Relaxed structures from a DFT study of these cases:
- the reaction Zr(acac)3* + F* + Hacac(g) → Zr(acac)4* + HF(g) at a top Zr atom (originally bonded to already come out onto the surface, 6.4 Å from its site, and has 6 F) on fluorinated monoclinic ZrO2(-111), with 18.0 F per nm²
- the reaction Zr(acac)4* → Zr vacancy + Zr(acac)4(g) at a top Zr atom (originally bonded to already come out onto the surface, 6.4 Å from its site, and has 6 F) on fluorinated monoclinic ZrO2(-111), with 18.0 F per nm²
- the reaction Zr* + 4 F* → Zr vacancy + ZrF4(g) at a top Zr atom (originally bonded to already come out onto the surface, 6.4 Å from its site, and has 6 F) on fluorinated monoclinic ZrO2(-111), with 18.0 F per nm²
- the reaction Zr* + 4 F* + 4 Hacac(g) → Zr vacancy + Zr(acac)4(g) + 4 HF(g) at a top Zr atom (originally bonded to already come out onto the surface, 6.4 Å from its site, and has 6 F) on fluorinated monoclinic ZrO2(-111), with 18.0 F per nm²
- the reaction Zr(acac)3* + F* + Sn(acac)2(g) → Zr(acac)4* + SnF(acac)(g) at a top Zr atom (originally bonded to already come out onto the surface, 6.4 Å from its site, and has 6 F) on fluorinated monoclinic ZrO2(-111), with 18.0 F per nm²
- the reaction Zr* + 4 F* + 4 Sn(acac)2(g) → Zr vacancy + Zr(acac)4(g) + 4 SnF(acac)(g) at a top Zr atom (originally bonded to already come out onto the surface, 6.4 Å from its site, and has 6 F) on fluorinated monoclinic ZrO2(-111), with 18.0 F per nm²
- a top Zr atom (originally bonded to already come out onto the surface, 6.4 Å from its site, and has 6 F) carrying 3 acac (the surface has 3 F fewer) on fluorinated monoclinic ZrO2(-111), with 18.0 F per nm²
- a top Zr atom (originally bonded to already come out onto the surface, 6.4 Å from its site, and has 6 F) carrying 4 acac (the surface has 4 F fewer) on fluorinated monoclinic ZrO2(-111), with 18.0 F per nm²

They can include metastable forms and reference structures, such as a clean host or a free molecule. Learned potentials proposed many of the starting structures, and made any amorphous part.

A slab (C20F44H28O56Zr36), relaxed in r2SCAN+rVV10 with the first 48 atoms held:
184
Lattice="11.9703 0 0 -4.9808 11.1149 0 0 0 30" pbc="T T F"
F 9.416 1.998 6.005
F 3.769 5.708 6.004
F -1.879 9.416 6
F 6.556 1.361 6.582
F 0.907 5.067 6.582
F 7.224 8.771 6.582
F 2.499 2.951 6.812
F 8.819 6.657 6.812
F 3.168 10.36 6.813
F -0.054 2.424 6.918
F 6.268 6.127 6.92
F 0.618 9.832 6.919
F 1.662 0.015 7.116
F 7.983 3.722 7.116
F 2.332 7.427 7.116
F 10.669 0.321 7.457
F 5.018 4.027 7.457
F -0.633 7.733 7.457
Zr 9.733 2.516 7.792
Zr 4.082 6.221 7.793
Zr -1.568 9.925 7.79
O 4.276 0.652 7.855
O -1.375 4.358 7.854
O 4.945 8.062 7.856
Zr 6.382 0.217 8.083
Zr 0.73 3.923 8.081
Zr 7.05 7.628 8.082
Zr 3.832 2.529 8.253
Zr -1.818 6.235 8.253
Zr 4.502 9.94 8.254
F 8.421 0.907 8.529
F 2.77 4.612 8.528
F -2.88 8.319 8.529
Zr 0.496 0.382 8.725
Zr 6.815 4.087 8.724
Zr 1.165 7.793 8.724
F 1.828 2.098 8.913
F 8.149 5.802 8.914
F 2.499 9.507 8.915
O 5.924 2.207 8.965
O 0.273 5.912 8.964
O 6.593 9.617 8.966
O -0.662 2.122 9.224
O 5.658 5.827 9.225
O 0.008 9.533 9.225
O 8.57 3.279 9.473
O 2.92 6.984 9.473
O -2.73 10.69 9.473
O 3.847 2.96 10.198
O -1.813 6.654 10.204
O 4.533 10.406 10.197
O 6.681 0.241 10.53
O 0.99 3.937 10.519
O 7.34 7.636 10.565
O 0.217 0.3 10.83
O 6.556 4.004 10.819
O 0.898 7.708 10.844
Zr 5.56 2.014 11.1
Zr -0.116 5.749 11.165
O 4.909 7.862 11.243
Zr 6.225 9.43 11.156
O 4.256 0.471 11.267
Zr -0.255 2.348 11.309
Zr 0.389 9.779 11.349
O -1.4 4.147 11.356
Zr 6.034 6.072 11.351
Zr 8.622 3.551 11.485
Zr 2.966 7.233 11.523
O 4.074 5.423 11.587
O -1.565 9.17 11.587
Zr -2.693 11.003 11.557
O 9.749 1.745 11.658
Zr 8.459 0.142 11.772
Zr 2.751 3.846 11.776
Zr -2.837 7.592 11.794
O 1.746 1.921 12.068
O 8.105 5.56 12.103
O 2.472 9.306 12.052
O 7.33 2.002 12.35
O 1.659 5.658 12.357
O -3.957 9.414 12.359
O 4.527 2.923 12.661
O -1.159 6.64 12.694
O 5.118 10.257 12.687
F -0.197 2.705 13.401
O 6.056 6.472 13.403
O 0.504 10.157 13.394
O 3.304 7.413 13.629
O 2.755 0.117 13.657
F 8.878 3.689 13.701
O 2.462 3.702 13.916
O -3.247 7.455 13.91
O 8.093 0.052 13.964
Zr 2.207 9.203 14.145
O 0.163 0.162 14.152
Zr 7.713 5.559 14.185
F 0.8 7.58 14.18
Zr 1.457 1.735 14.38
O 6.527 3.88 14.386
Zr 7.563 2.049 14.56
Zr 4.573 3.343 14.577
F 0.011 5.285 14.605
F 6.285 8.841 14.599
Zr -3.56 9.522 14.62
Zr 2.049 5.695 14.654
Zr 5.269 10.894 14.692
O 5.677 1.468 14.806
Zr -1.261 7.032 14.768
O -1.514 9.052 14.912
F 9.65 1.689 15.046
O 4.152 5.281 15.077
Zr -0.623 10.919 15.092
Zr 4.889 7.169 15.154
F 4.001 9.265 15.315
F 9.397 5.549 15.446
F 3.347 1.907 15.504
F 6.731 6.256 15.822
F 1.143 9.787 15.761
F 2.648 7.306 15.895
F -3.005 11.079 15.918
F 0.642 2.352 15.983
F -3.806 8.602 16.307
F 1.837 4.868 16.358
F 7.658 2.636 16.469
F -0.473 7.097 16.531
F 5.817 10.674 16.522
F 4.998 7.539 17.021
H -0.238 4.254 17.074
O -0.609 11.04 17.107
H 3.486 3.988 17.641
O 7.223 0.406 17.668
H 2.643 2.437 17.762
H -2.123 8.964 17.896
H 4.133 9.868 18.016
O 9.508 3.278 18.091
C -0.469 4.5 18.11
C -0.434 10.239 18.123
O 5.518 2.614 18.171
H 7.276 7.484 18.235
C 2.068 10.401 18.232
C 3.228 3.175 18.317
C -1.938 4.421 18.313
H -0.057 5.478 18.34
H 3.019 8.488 18.253
C 3.239 9.522 18.525
H -0.169 0.495 18.64
O 7.183 4.469 18.639
C 0.796 9.909 18.635
Zr 7.667 2.371 18.697
H 0.008 3.724 18.714
C 9.288 5.537 18.701
C -1.685 9.621 18.653
C 7.896 5.52 18.795
H -2.167 6.481 18.821
H -2.42 10.408 18.838
C 4.463 2.55 18.876
H 2.587 3.569 19.106
C 7.166 6.796 19.077
H 6.107 6.603 19.231
O 9.241 1.022 19.273
H 0.81 9.087 19.34
C 11.433 0.258 19.644
H -1.505 9.055 19.566
H 3.423 9.551 19.604
H 6.091 10.344 19.596
C 10.305 1.192 19.951
H 7.595 7.281 19.957
C 4.38 1.909 20.123
O 6.65 1.316 20.275
H 0.276 0.341 20.362
H 3.416 1.874 20.61
O 8.345 3.204 20.584
C 5.456 1.268 20.72
C 10.451 2.189 20.919
C 9.44 3.108 21.219
H -0.604 2.224 21.492
H 0.597 10.541 21.758
H 9.612 5.091 21.939
C 5.268 0.453 21.964
H 4.237 0.458 22.313
C 9.613 4.078 22.35
H 5.926 0.833 22.748
H -1.437 3.912 22.906
H 8.757 4.005 23.023

A slab (C20F44H28O56Zr36), relaxed in r2SCAN+rVV10 with the first 48 atoms held:
184
Lattice="11.9703 0 0 -4.9808 11.1149 0 0 0 30" pbc="T T F"
F 9.416 1.998 6.005
F 3.769 5.708 6.004
F -1.879 9.416 6
F 6.556 1.361 6.582
F 0.907 5.067 6.582
F 7.224 8.771 6.582
F 2.499 2.951 6.812
F 8.819 6.657 6.812
F 3.168 10.36 6.813
F -0.054 2.424 6.918
F 6.268 6.127 6.92
F 0.618 9.832 6.919
F 1.662 0.015 7.116
F 7.983 3.722 7.116
F 2.332 7.427 7.116
F 10.669 0.321 7.457
F 5.018 4.027 7.457
F -0.633 7.733 7.457
Zr 9.733 2.516 7.792
Zr 4.082 6.221 7.793
Zr -1.568 9.925 7.79
O 4.276 0.652 7.855
O -1.375 4.358 7.854
O 4.945 8.062 7.856
Zr 6.382 0.217 8.083
Zr 0.73 3.923 8.081
Zr 7.05 7.628 8.082
Zr 3.832 2.529 8.253
Zr -1.818 6.235 8.253
Zr 4.502 9.94 8.254
F 8.421 0.907 8.529
F 2.77 4.612 8.528
F -2.88 8.319 8.529
Zr 0.496 0.382 8.725
Zr 6.815 4.087 8.724
Zr 1.165 7.793 8.724
F 1.828 2.098 8.913
F 8.149 5.802 8.914
F 2.499 9.507 8.915
O 5.924 2.207 8.965
O 0.273 5.912 8.964
O 6.593 9.617 8.966
O -0.662 2.122 9.224
O 5.658 5.827 9.225
O 0.008 9.533 9.225
O 8.57 3.279 9.473
O 2.92 6.984 9.473
O -2.73 10.69 9.473
O 3.842 2.962 10.204
O -1.809 6.645 10.205
O 4.532 10.409 10.191
O 6.672 0.238 10.532
O 1.008 3.94 10.54
O 7.332 7.637 10.549
O 0.22 0.3 10.829
O 6.552 4.01 10.819
O 0.901 7.7 10.848
Zr 5.55 2.026 11.125
Zr 6.221 9.431 11.149
Zr -0.102 5.74 11.165
O 4.899 7.865 11.244
O 4.253 0.463 11.272
Zr -0.25 2.353 11.306
Zr 6.027 6.075 11.345
Zr 0.386 9.782 11.34
O -1.394 4.152 11.354
Zr 8.622 3.554 11.482
Zr 2.965 7.234 11.531
Zr -2.692 10.988 11.548
O 9.759 1.749 11.629
O 4.07 5.429 11.59
O -1.571 9.158 11.572
Zr 8.46 0.156 11.761
Zr 2.785 3.828 11.814
Zr -2.845 7.584 11.779
O 2.46 9.317 12.046
O 1.758 1.902 12.083
O 8.087 5.577 12.093
O 7.351 2.005 12.317
O 1.667 5.653 12.403
O -3.965 9.399 12.353
O 4.526 2.908 12.689
O -1.15 6.643 12.69
O 5.116 10.252 12.675
F -0.167 2.715 13.387
O 6.041 6.502 13.405
O 0.465 10.128 13.405
O 2.747 0.065 13.654
F 8.869 3.743 13.681
O 3.258 7.436 13.654
O -3.243 7.451 13.903
O 8.086 0.041 13.958
O 2.451 3.684 13.971
Zr 2.184 9.235 14.131
O 0.172 0.122 14.186
Zr 7.677 5.564 14.177
F 0.805 7.575 14.264
Zr 1.461 1.706 14.356
O 6.535 3.875 14.405
Zr 7.574 2.058 14.568
F 0.009 5.265 14.585
Zr 2.058 5.678 14.646
Zr -3.549 9.496 14.612
F 9.759 1.715 14.733
Zr 4.574 3.344 14.693
Zr -1.265 7.017 14.739
F 6.274 8.854 14.656
Zr 5.254 10.882 14.679
O 5.685 1.424 14.795
O -1.492 9.019 14.935
O 4.114 5.318 14.989
Zr -0.638 10.916 15.094
Zr 4.866 7.186 15.183
F 3.967 9.254 15.323
F 3.318 1.825 15.475
F 9.364 5.559 15.459
F 6.691 6.252 15.825
F 1.193 9.877 15.798
F -2.967 11.02 15.925
F 0.596 2.279 15.962
F 2.678 7.2 15.973
F -3.79 8.596 16.319
F 7.948 2.353 16.427
O 1.743 4.748 16.487
F -0.486 6.961 16.529
F 5.589 10.858 16.583
F 5.004 3.406 16.73
H -0.773 4.307 16.775
F 5.053 7.665 17.03
O -0.651 10.951 17.161
C 1.102 4.981 17.572
C -0.265 4.408 17.73
H 8.932 5.958 17.701
H 0.903 1.216 17.852
H -1.864 8.905 17.86
H -0.149 3.398 18.139
O 3.911 5.191 18.249
H 7.735 7.114 18.214
C -0.234 10.264 18.161
H 8.646 0.469 18.258
O 6.063 1.732 18.321
H -0.855 4.996 18.43
H -0.386 8.162 18.485
C -1.022 9.047 18.535
H -3.05 11.098 18.501
O 6.606 4.831 18.552
C 1.665 5.74 18.607
C 8.41 6.339 18.582
O 3.316 2.166 18.688
C 6.608 0.674 18.761
C 1.349 0.86 18.785
Zr 4.997 3.475 18.83
C 3.03 5.935 18.805
C 0.92 10.583 18.871
C 8.053 0.733 19.141
H 4.07 7.721 19.099
C 7.627 5.231 19.196
C 2.246 1.912 19.336
H 0.983 6.187 19.32
H -2.827 6.757 19.27
H 8.341 1.743 19.428
H 0.556 0.587 19.478
H 1.337 9.807 19.501
H -1.383 9.153 19.562
C 3.526 7.004 19.722
H 8.295 0.011 19.921
H 2.716 7.513 20.242
C 8.012 4.665 20.421
H 4.237 6.587 20.438
C 1.906 2.597 20.512
O 6.236 3.118 20.554
O 3.848 3.934 20.584
H 8.898 5.044 20.911
H 0.975 2.353 21.004
C 7.309 3.624 21.023
C 2.709 3.595 21.054
H 2.182 5.409 22.017
H 8.05 1.963 22.117
C 7.803 3.012 22.299
C 2.271 4.35 22.272
H 8.68 3.523 22.691
H 1.32 3.992 22.66
H 7.003 3.028 23.042
H 3.039 4.271 23.044

A slab (C20F44H28O56Zr36), relaxed in r2SCAN+rVV10 with the first 48 atoms held:
184
Lattice="11.9703 0 0 -4.9808 11.1149 0 0 0 30" pbc="T T F"
F 9.416 1.998 6.005
F 3.769 5.708 6.004
F -1.879 9.416 6
F 6.556 1.361 6.582
F 0.907 5.067 6.582
F 7.224 8.771 6.582
F 2.499 2.951 6.812
F 8.819 6.657 6.812
F 3.168 10.36 6.813
F -0.054 2.424 6.918
F 6.268 6.127 6.92
F 0.618 9.832 6.919
F 1.662 0.015 7.116
F 7.983 3.722 7.116
F 2.332 7.427 7.116
F 10.669 0.321 7.457
F 5.018 4.027 7.457
F -0.633 7.733 7.457
Zr 9.733 2.516 7.792
Zr 4.082 6.221 7.793
Zr -1.568 9.925 7.79
O 4.276 0.652 7.855
O -1.375 4.358 7.854
O 4.945 8.062 7.856
Zr 6.382 0.217 8.083
Zr 0.73 3.923 8.081
Zr 7.05 7.628 8.082
Zr 3.832 2.529 8.253
Zr -1.818 6.235 8.253
Zr 4.502 9.94 8.254
F 8.421 0.907 8.529
F 2.77 4.612 8.528
F -2.88 8.319 8.529
Zr 0.496 0.382 8.725
Zr 6.815 4.087 8.724
Zr 1.165 7.793 8.724
F 1.828 2.098 8.913
F 8.149 5.802 8.914
F 2.499 9.507 8.915
O 5.924 2.207 8.965
O 0.273 5.912 8.964
O 6.593 9.617 8.966
O -0.662 2.122 9.224
O 5.658 5.827 9.225
O 0.008 9.533 9.225
O 8.57 3.279 9.473
O 2.92 6.984 9.473
O -2.73 10.69 9.473
O 3.842 2.953 10.209
O -1.811 6.648 10.206
O 4.527 10.4 10.197
O 6.674 0.247 10.548
O 1 3.941 10.535
O 7.339 7.631 10.554
O 0.219 0.3 10.828
O 6.56 4.006 10.821
O 0.897 7.707 10.844
Zr 5.536 2.033 11.144
Zr -0.106 5.743 11.167
Zr 6.224 9.429 11.151
O 4.249 0.467 11.293
Zr -0.252 2.357 11.292
Zr 6.033 6.073 11.338
O 4.91 7.869 11.255
Zr 0.391 9.782 11.348
O -1.399 4.149 11.351
Zr 8.625 3.545 11.483
Zr 2.962 7.244 11.524
Zr -2.696 10.981 11.546
O 9.747 1.744 11.632
O 4.071 5.442 11.569
O -1.57 9.154 11.573
Zr 8.455 0.142 11.772
Zr 2.793 3.85 11.816
Zr -2.837 7.578 11.792
O 1.745 1.911 12.079
O 8.1 5.562 12.105
O 2.461 9.314 12.063
O 7.339 2.007 12.368
O 1.666 5.668 12.374
O -3.968 9.392 12.357
O 4.558 2.969 12.701
O -1.166 6.616 12.703
O 5.134 10.274 12.686
F -0.23 2.689 13.385
O 6.053 6.451 13.397
O 0.473 10.119 13.403
O 2.718 0.042 13.637
O 3.292 7.448 13.63
F 8.85 3.7 13.69
O 2.451 3.715 13.934
O -3.246 7.445 13.928
O 8.09 0.028 13.961
O 0.177 0.129 14.223
Zr 7.705 5.552 14.183
F 0.773 7.574 14.182
Zr 2.175 9.209 14.17
Zr 1.442 1.737 14.311
Zr 7.527 2.015 14.565
O 6.577 3.863 14.613
F 0.018 5.261 14.642
Zr 2.049 5.708 14.645
F 6.279 8.844 14.608
Zr -3.549 9.494 14.625
O 5.662 1.418 14.683
Zr 4.573 3.376 14.742
Zr 5.256 10.901 14.689
Zr -1.263 7.008 14.775
O -1.496 9.016 14.941
F 9.663 1.715 14.959
O 4.137 5.359 14.989
Zr 4.887 7.207 15.119
Zr -0.665 10.923 15.062
F 3.286 1.819 15.341
F 3.996 9.265 15.332
F 9.38 5.529 15.459
F 6.741 6.329 15.807
F 1.148 9.896 15.799
F 0.656 2.333 15.938
F 2.56 7.358 15.881
F -2.87 10.984 15.951
F -3.841 8.643 16.347
F 1.95 4.836 16.364
F 7.649 1.84 16.621
F -0.501 7.022 16.562
F 5.699 10.728 16.557
O 4.789 3.213 16.833
H -0.153 4.215 16.914
F 4.896 7.426 17.031
O 4.447 0.261 17.084
C 4.068 3.156 17.885
H 3.867 5.282 17.946
C 3.688 0.657 18.037
O 9.754 2.848 17.99
C -0.36 4.281 17.982
H 0.547 9.243 18.03
H 1.737 7.928 18.057
H -2.436 9.985 18.15
C -1.802 4.04 18.204
H -0.038 5.259 18.33
H 6.227 6.152 18.282
C 3.5 1.987 18.411
H 0.219 3.474 18.434
O 2.22 11.056 18.415
H 6.725 9.772 18.529
O 7.329 3.816 18.639
C 3.879 4.438 18.633
C 9.319 5.087 18.582
H -2.227 6.079 18.643
C 1.395 8.83 18.566
C 7.939 4.948 18.701
C 2.499 9.832 18.676
Zr 8.106 1.818 18.775
H 7.65 7.075 18.773
C -1.961 10.694 18.831
C 7.095 6.155 18.939
H 3.965 8.357 19.14
C 3.772 9.417 19.063
O 9.661 0.467 19.212
H 2.968 4.429 19.229
C 4.823 10.309 19.249
H 2.851 2.135 19.264
H 4.743 4.556 19.295
H -1.194 10.151 19.391
C 6.209 9.812 19.494
H -2.699 11.092 19.524
H 1.084 8.543 19.576
H 6.211 8.812 19.923
H 6.729 6.128 19.972
H 6.742 10.513 20.136
O 6.495 1.752 20.182
O 8.979 2.63 20.577
H 4.144 2.855 21.081
C 6.212 2.426 21.228
C 8.483 3.273 21.552
H 4.502 1.247 21.684
C 4.811 2.292 21.738
H -2.101 4.854 21.721
C 7.127 3.239 21.896
C 9.454 4.073 22.363
H 10.285 3.434 22.665
H 4.705 2.666 22.754
H 6.798 3.778 22.772
H 8.997 4.527 23.24

A slab (C20F44H28O56Zr36), relaxed in r2SCAN+rVV10 with the first 48 atoms held:
184
Lattice="11.9703 0 0 -4.9808 11.1149 0 0 0 30" pbc="T T F"
F 9.416 1.998 6.005
F 3.769 5.708 6.004
F -1.879 9.416 6
F 6.556 1.361 6.582
F 0.907 5.067 6.582
F 7.224 8.771 6.582
F 2.499 2.951 6.812
F 8.819 6.657 6.812
F 3.168 10.36 6.813
F -0.054 2.424 6.918
F 6.268 6.127 6.92
F 0.618 9.832 6.919
F 1.662 0.015 7.116
F 7.983 3.722 7.116
F 2.332 7.427 7.116
F 10.669 0.321 7.457
F 5.018 4.027 7.457
F -0.633 7.733 7.457
Zr 9.733 2.516 7.792
Zr 4.082 6.221 7.793
Zr -1.568 9.925 7.79
O 4.276 0.652 7.855
O -1.375 4.358 7.854
O 4.945 8.062 7.856
Zr 6.382 0.217 8.083
Zr 0.73 3.923 8.081
Zr 7.05 7.628 8.082
Zr 3.832 2.529 8.253
Zr -1.818 6.235 8.253
Zr 4.502 9.94 8.254
F 8.421 0.907 8.529
F 2.77 4.612 8.528
F -2.88 8.319 8.529
Zr 0.496 0.382 8.725
Zr 6.815 4.087 8.724
Zr 1.165 7.793 8.724
F 1.828 2.098 8.913
F 8.149 5.802 8.914
F 2.499 9.507 8.915
O 5.924 2.207 8.965
O 0.273 5.912 8.964
O 6.593 9.617 8.966
O -0.662 2.122 9.224
O 5.658 5.827 9.225
O 0.008 9.533 9.225
O 8.57 3.279 9.473
O 2.92 6.984 9.473
O -2.73 10.69 9.473
O 3.842 2.955 10.209
O -1.81 6.647 10.208
O 4.53 10.403 10.195
O 6.674 0.25 10.544
O 1.002 3.941 10.537
O 7.34 7.632 10.555
O 0.219 0.298 10.829
O 6.558 4.007 10.822
O 0.898 7.706 10.845
Zr 5.534 2.034 11.142
Zr -0.104 5.745 11.17
O 4.908 7.869 11.25
Zr 6.225 9.426 11.151
O 4.248 0.466 11.285
Zr -0.252 2.357 11.293
Zr 6.033 6.075 11.343
Zr 0.389 9.783 11.339
O -1.397 4.15 11.352
Zr 8.626 3.551 11.481
Zr 2.963 7.24 11.527
Zr -2.697 10.98 11.546
O 9.748 1.747 11.631
O 4.071 5.439 11.575
O -1.571 9.155 11.57
Zr 8.459 0.145 11.765
Zr 2.793 3.846 11.819
Zr -2.835 7.577 11.795
O 1.743 1.908 12.082
O 8.099 5.565 12.104
O 2.461 9.317 12.051
O 7.343 2.011 12.36
O 1.666 5.665 12.38
O -3.968 9.392 12.359
O 4.548 2.948 12.705
O -1.158 6.621 12.711
O 5.134 10.272 12.684
F -0.23 2.685 13.386
O 6.05 6.467 13.396
O 0.469 10.119 13.393
O 2.718 0.043 13.639
O 3.282 7.454 13.634
F 8.862 3.711 13.692
O 2.45 3.705 13.936
O -3.245 7.442 13.927
O 8.089 0.032 13.955
O 0.179 0.123 14.229
Zr 7.693 5.558 14.182
F 0.788 7.568 14.238
Zr 2.177 9.219 14.151
Zr 1.44 1.735 14.315
Zr 7.537 2.029 14.542
O 6.563 3.863 14.547
F 6.265 8.839 14.614
Zr -3.551 9.487 14.626
O 5.683 1.409 14.707
Zr 4.574 3.365 14.746
F 0.014 5.255 14.652
Zr 2.049 5.693 14.655
Zr 5.256 10.887 14.689
Zr -1.264 6.997 14.79
F 9.669 1.703 14.948
O -1.496 9.007 14.939
O 4.145 5.344 14.987
Zr -0.664 10.912 15.054
Zr 4.869 7.203 15.156
F 3.975 9.271 15.34
F 3.284 1.811 15.355
F 9.35 5.55 15.491
F 6.708 6.301 15.808
F 1.131 9.862 15.783
F 0.644 2.328 15.943
F 2.64 7.288 15.914
F -2.864 10.971 15.957
F -3.847 8.627 16.341
F 1.955 4.804 16.361
F 7.725 2.122 16.602
F -0.515 7 16.583
F 5.708 10.726 16.558
O 4.837 3.178 16.833
O 4.474 0.241 17.073
F 4.954 7.514 17.056
H -0.15 4.391 17.412
H 8.354 6.533 17.782
H 1.094 8.642 17.795
O 9.996 2.755 17.999
C 4.224 3.117 17.952
H 3.745 5.186 18.041
H 2.84 8.705 17.957
C 3.78 0.625 18.076
O 7.255 0.074 18.167
H 1.144 3.592 18.33
C 0.086 3.84 18.319
H 6.702 6.36 18.308
H -2.86 10.459 18.253
C -0.779 2.641 18.443
C 3.684 1.948 18.513
C 1.905 8.87 18.492
O 7.62 3.979 18.646
Zr 8.195 1.92 18.699
C 4.119 4.403 18.703
C 7.732 6.342 18.661
H 6.429 9.536 18.756
H -1.352 9.743 18.801
C -1.938 10.662 18.808
C 1.818 10.286 18.942
C -0.31 1.466 19.045
H 5.131 4.684 19.007
O 9.564 0.411 19.183
H 0.752 1.378 19.226
H -0.141 4.496 19.169
C 8.103 5.013 19.222
C 10.842 0.369 19.29
H 1.829 8.184 19.335
H 3.14 2.092 19.437
H 7.906 7.148 19.372
H 3.487 4.323 19.586
C 6.422 10.153 19.662
H -2.185 10.95 19.829
H -4.532 10.225 20.044
O 6.564 1.798 20.082
C 1.212 10.589 20.175
C 8.956 4.953 20.333
H 5.774 9.663 20.39
C 6.026 0.775 20.634
O 9.023 2.604 20.56
H 0.78 9.777 20.743
H 9.291 5.887 20.759
C 9.331 3.771 20.967
H 4.438 1.811 21.58
C 5.19 1.063 21.841
H -0.872 3.291 22.03
H 4.704 0.172 22.236
C 10.156 3.811 22.219
H 5.821 1.507 22.615
H -1.611 4.826 22.553
H 9.641 3.259 23.007
